Relaxed surfaces of S3Ti3C2Hf (R3m)

Miller indices refer to the conventional cell with roughly a = 3.2 Å, c = 42.6 Å. A slab's termination, or an adsorbate's site, needn't be the most stable one. Unless it was free, the lattice is the bulk crystal's, which may come from another functional.

A (0001) slab (2 C, 1 Hf, 3 S and 3 Ti atoms), relaxed in r2SCAN with the first 5 atoms held:
9
Lattice="3.2738 0 0 -1.6369 2.8352 0 0 0 26.2314" pbc="T T F"
S 0 0 6.247
Ti 0 1.89 7.719
C 1.637 0.945 8.98
Ti 0 0 10.041
S 0 1.89 11.736
Ti 0 0 13.417
C 1.637 0.945 14.513
Hf 0 1.89 15.88
S 0 0 17.482

A (0001) slab with H added as an adsorbate (8 C, 1 H, 4 Hf, 12 S and 12 Ti atoms), relaxed in r2SCAN with the first 16 atoms held:
37
Lattice="6.5475 0 0 -3.2738 5.6703 0 0 0 26.2314" pbc="T T F"
S 0 0 6.25
S 3.274 0 6.25
S -1.637 2.835 6.25
S 1.637 2.835 6.25
Hf 0 1.89 7.852
Hf 3.274 1.89 7.852
Hf -1.637 4.725 7.852
Hf 1.637 4.725 7.852
C 1.637 0.945 9.219
C 4.911 0.945 9.219
C 0 3.78 9.219
C 3.274 3.78 9.219
Ti 0 0 10.314
Ti 3.274 0 10.314
Ti -1.637 2.835 10.314
Ti 1.637 2.835 10.314
S 0 1.888 11.992
S 3.274 1.89 11.983
S -1.638 4.726 11.992
S 1.638 4.726 11.992
Ti 0 0 13.721
Ti 3.273 0.007 13.676
Ti 1.643 2.832 13.676
Ti 4.905 2.832 13.676
C 1.639 0.946 14.749
C 4.908 0.946 14.749
C 3.274 3.778 14.749
C 0 3.78 14.755
Ti 3.274 1.89 15.982
Ti 0 1.977 15.966
Ti -1.562 4.682 15.966
Ti 1.562 4.682 15.965
S 0 0 17.388
S 3.274 0.001 17.481
S 1.638 2.835 17.481
S 4.91 2.835 17.481
H 0 0 18.73

A (0001) slab with H added as an adsorbate (8 C, 1 H, 4 Hf, 12 S and 12 Ti atoms), relaxed in r2SCAN with the first 20 atoms held:
37
Lattice="6.5475 0 0 -3.2738 5.6703 0 0 0 26.2314" pbc="T T F"
S 0 0 6.247
S 3.274 0 6.247
S -1.637 2.835 6.247
S 1.637 2.835 6.247
Ti 0 1.89 7.719
Ti 3.274 1.89 7.719
Ti -1.637 4.725 7.719
Ti 1.637 4.725 7.719
C 1.637 0.945 8.98
C 4.911 0.945 8.98
C 0 3.78 8.98
C 3.274 3.78 8.98
Ti 0 0 10.041
Ti 3.274 0 10.041
Ti -1.637 2.835 10.041
Ti 1.637 2.835 10.041
S 0 1.89 11.736
S 3.274 1.89 11.736
S -1.637 4.725 11.736
S 1.637 4.725 11.736
Ti 0 0 13.436
Ti 3.274 0.005 13.414
Ti 1.641 2.833 13.414
Ti 4.906 2.833 13.414
C 1.638 0.946 14.517
C 4.91 0.946 14.517
C 0 3.78 14.507
C 3.274 3.779 14.517
Hf 0 1.935 15.831
Hf -1.598 4.703 15.831
Hf 1.599 4.703 15.83
Hf 3.274 1.89 15.856
S 0 0 17.441
S -1.634 2.837 17.478
S 1.634 2.837 17.478
S 0 5.667 17.478
H 3.269 5.668 18.781

A (0001) slab with OH added as an adsorbate (8 C, 1 H, 4 Hf, 1 O, 12 S and 12 Ti atoms), relaxed in r2SCAN with the first 16 atoms held:
38
Lattice="6.5475 0 0 -3.2738 5.6703 0 0 0 26.2314" pbc="T T F"
S 0 0 6.25
S 3.274 0 6.25
S -1.637 2.835 6.25
S 1.637 2.835 6.25
Hf 0 1.89 7.852
Hf 3.274 1.89 7.852
Hf -1.637 4.725 7.852
Hf 1.637 4.725 7.852
C 1.637 0.945 9.219
C 4.911 0.945 9.219
C 0 3.78 9.219
C 3.274 3.78 9.219
Ti 0 0 10.314
Ti 3.274 0 10.314
Ti -1.637 2.835 10.314
Ti 1.637 2.835 10.314
S 0 1.886 11.992
S 3.273 1.89 11.98
S -1.64 4.727 11.992
S 1.64 4.727 11.992
Ti 0.003 0 13.727
Ti 3.271 0.006 13.679
Ti 1.642 2.831 13.675
Ti 4.903 2.833 13.677
C 1.646 0.949 14.75
C 4.901 0.952 14.739
C -0.003 3.779 14.749
C 3.276 3.768 14.743
Ti 3.272 1.892 15.977
Ti 0 1.975 15.966
Ti -1.565 4.681 15.978
Ti 1.572 4.683 15.958
S 3.264 5.664 17.342
S 3.286 0.002 17.49
S 1.64 2.836 17.478
S 4.912 2.831 17.487
O 3.218 5.628 18.976
H 2.276 5.647 19.218

A (0001) slab with OH added as an adsorbate (8 C, 1 H, 4 Hf, 1 O, 12 S and 12 Ti atoms), relaxed in r2SCAN with the first 20 atoms held:
38
Lattice="6.5475 0 0 -3.2738 5.6703 0 0 0 26.2314" pbc="T T F"
S 0 0 6.247
S 3.274 0 6.247
S -1.637 2.835 6.247
S 1.637 2.835 6.247
Ti 0 1.89 7.719
Ti 3.274 1.89 7.719
Ti -1.637 4.725 7.719
Ti 1.637 4.725 7.719
C 1.637 0.945 8.98
C 4.911 0.945 8.98
C 0 3.78 8.98
C 3.274 3.78 8.98
Ti 0 0 10.041
Ti 3.274 0 10.041
Ti -1.637 2.835 10.041
Ti 1.637 2.835 10.041
S 0 1.89 11.736
S 3.274 1.89 11.736
S -1.637 4.725 11.736
S 1.637 4.725 11.736
Ti 0.004 0 13.434
Ti 3.27 0.005 13.414
Ti 1.641 2.831 13.411
Ti 4.905 2.835 13.413
C 1.646 0.949 14.515
C 4.903 0.952 14.504
C -0.005 3.78 14.5
C 3.278 3.769 14.507
Hf 0 1.933 15.833
Hf -1.602 4.703 15.848
Hf 1.609 4.706 15.819
Hf 3.274 1.891 15.856
S 3.263 5.665 17.4
S -1.632 2.832 17.486
S 1.638 2.84 17.475
S 0.014 5.668 17.489
O 3.161 5.629 19.032
H 2.209 5.58 19.231
